Relaxed structures: P63/mmc Zr(0001) on Fd-3m ZnGa2O4(111)

6 cells of Zr(0001) on 2 of ZnGa2O4(111), with [1-100] along [1-10]; the film is strained by +5.0% and +5.0% in the plane and −3.4% along its normal. The learned potential PET-MAD placed the film on the substrate, for up to three pairs of terminations. DFT then relaxed up to 6 Å on each side of the interface, with the rest of the substrate held and the rest of the film rigid, and the same atoms of each slab alone.

The interface (Ga32O64Zn16Zr30), relaxed in r2SCAN+rVV10:
142
Lattice="-2.9424 5.0964 0 -8.8272 -5.0964 0 0 0 43.2" pbc="T T F"
Ga -5.886 3.393 6.82
Zn -5.973 -3.449 7.521
Zn -2.861 1.744 7.554
O -2.982 -0.127 7.665
O -7.248 2.604 7.682
O -4.54 2.577 7.673
O -7.443 -2.467 7.839
O -8.798 -0.116 7.841
O -10.18 -2.481 7.883
O -5.845 0.022 7.989
O -0.044 -0.025 7.973
Ga -8.789 -3.37 8.832
Ga -7.383 -0.867 8.813
Ga -10.254 -0.83 8.829
Ga -4.491 -0.826 9.017
Ga -5.906 1.618 9.017
Ga -4.317 4.302 9.045
O -2.935 -1.694 9.864
O -8.808 -1.688 9.97
O -7.503 -4.332 10.109
O -5.855 -1.556 10.146
O -7.217 0.804 10.147
O -4.504 0.796 10.124
O -1.366 0.766 10.148
O -2.961 3.531 10.149
Zn -5.932 -3.425 10.775
Zn -2.898 1.725 10.81
Ga -8.792 -5.076 11.351
Ga -5.921 -0.02 11.377
Zn -8.835 -1.703 11.899
Zn -2.934 -1.694 11.957
O -8.827 -3.553 12.627
O -10.433 -0.772 12.627
O -7.222 -0.772 12.627
O -4.548 -0.772 12.627
O -1.337 -0.772 12.627
O -5.885 1.544 12.627
O -5.885 -3.398 12.737
O -2.942 1.699 12.737
Ga -7.356 -4.247 13.774
Ga -5.885 -1.699 13.774
Ga -7.356 0.849 13.774
Ga -4.414 0.849 13.774
Ga -1.471 0.849 13.774
Ga -2.942 3.398 13.774
O -5.885 0 14.81
O 0 0 14.81
O -7.222 -2.626 14.92
O -4.548 -2.626 14.92
O -8.827 0.155 14.92
O -2.942 0.155 14.92
O -4.279 2.471 14.92
O -1.606 2.471 14.92
Zn -8.827 -1.699 15.576
Zn -2.942 -1.699 15.576
Ga -5.885 -3.398 16.176
Ga -2.942 1.699 16.176
Zn -5.885 0 16.777
Zn 0 0 16.777
O -7.222 -4.169 17.432
O -5.885 -1.854 17.432
O -7.49 0.927 17.432
O -4.279 0.927 17.432
O -1.605 0.927 17.432
O -2.942 3.243 17.432
O -8.827 -1.699 17.542
O -2.942 -1.699 17.542
Ga -7.356 -2.548 18.579
Ga -4.414 -2.548 18.579
Ga -8.827 0 18.579
Ga -2.942 0 18.579
Ga -4.414 2.548 18.579
Ga -1.471 2.548 18.579
O -5.885 -3.398 19.615
O -2.942 1.699 19.615
O -8.827 -3.243 19.725
O -10.164 -0.927 19.725
O -7.49 -0.927 19.725
O -4.279 -0.927 19.725
O -1.605 -0.927 19.725
O -5.885 1.854 19.725
Zn -5.892 -0.005 20.347
Zn -11.763 0.003 20.37
Ga -8.809 -1.699 20.959
Ga -2.945 -1.695 20.971
Zn -2.989 1.737 21.464
Zn -8.833 1.69 21.589
O -4.277 -2.416 22.2
O -8.863 -0.192 22.166
O -10.238 -2.487 22.339
O -7.507 -2.455 22.25
O -2.964 -0.084 22.305
O -5.888 0.004 22.326
O -4.556 2.647 22.32
O -0.044 0.003 22.367
Ga -10.27 -0.781 23.34
Ga -8.768 -3.383 23.431
Ga -4.514 -0.864 23.357
Ga -7.342 -0.819 23.41
Ga -1.489 -0.778 23.427
Ga -6.036 1.679 23.436
Zn -2.975 1.726 23.932
O -7.449 0.833 24.281
O -10.401 0.76 24.443
O -8.821 -1.685 24.468
O -2.992 -1.62 24.495
O -4.577 0.866 24.533
O -5.866 -1.533 24.623
O -1.368 0.873 24.571
O -3.046 3.541 24.647
Zn -8.735 1.605 25.553
Zr -4.683 2.736 26.229
Zr -11.063 -0.083 26.314
Zr -4.596 -0.665 26.356
Zr -8.018 -1.429 26.512
Zr -1.822 1.55 26.614
Ga -6.566 1.087 27.157
Zr -8.941 1.331 28.395
Zr -1.386 -0.723 28.656
Zr -10.18 -1.33 28.869
Zr -3.957 1.252 28.928
Zr -8.643 -3.537 28.974
Zr -6.634 -0.779 29.118
Zr -3.798 -2.023 29.168
Zr -7.814 -1.782 31.541
Zr -10.756 -0.083 31.541
Zr -4.871 -0.083 31.541
Zr -7.814 1.616 31.541
Zr -1.929 1.616 31.541
Zr -4.871 3.314 31.541
Zr -6.831 -3.482 34.084
Zr -9.774 -1.783 34.084
Zr -3.889 -1.783 34.084
Zr -6.831 -0.084 34.084
Zr -0.946 -0.084 34.084
Zr -3.889 1.615 34.084
Zr -7.818 -1.78 36.437
Zr -10.761 -0.081 36.437
Zr -4.876 -0.081 36.437
Zr -7.818 1.618 36.437
Zr -1.934 1.618 36.437
Zr -4.876 3.317 36.437

The strained slab of P63/mmc Zr(0001) alone (Zr30), relaxed in r2SCAN+rVV10:
30
Lattice="-2.9424 5.0964 0 -8.8272 -5.0964 0 0 0 23.04" pbc="T T F"
Zr -7.822 -1.871 6.67
Zr -10.768 -0.164 6.667
Zr -4.881 -0.172 6.675
Zr -7.828 1.534 6.664
Zr -1.938 1.53 6.668
Zr -4.885 3.234 6.664
Zr -6.837 -3.573 9.007
Zr -9.779 -1.881 9.013
Zr -3.894 -1.88 9.006
Zr -6.841 -0.181 9.013
Zr -0.956 -0.176 9.005
Zr -3.892 1.52 9.013
Zr -7.812 -1.893 11.538
Zr -10.754 -0.194 11.538
Zr -4.869 -0.194 11.538
Zr -7.812 1.505 11.538
Zr -1.927 1.505 11.538
Zr -4.869 3.204 11.538
Zr -6.829 -3.593 14.081
Zr -9.772 -1.894 14.081
Zr -3.887 -1.894 14.081
Zr -6.829 -0.195 14.081
Zr -0.945 -0.195 14.081
Zr -3.887 1.504 14.081
Zr -7.816 -1.89 16.434
Zr -10.759 -0.192 16.434
Zr -4.874 -0.192 16.434
Zr -7.816 1.507 16.434
Zr -1.932 1.507 16.434
Zr -4.874 3.206 16.434
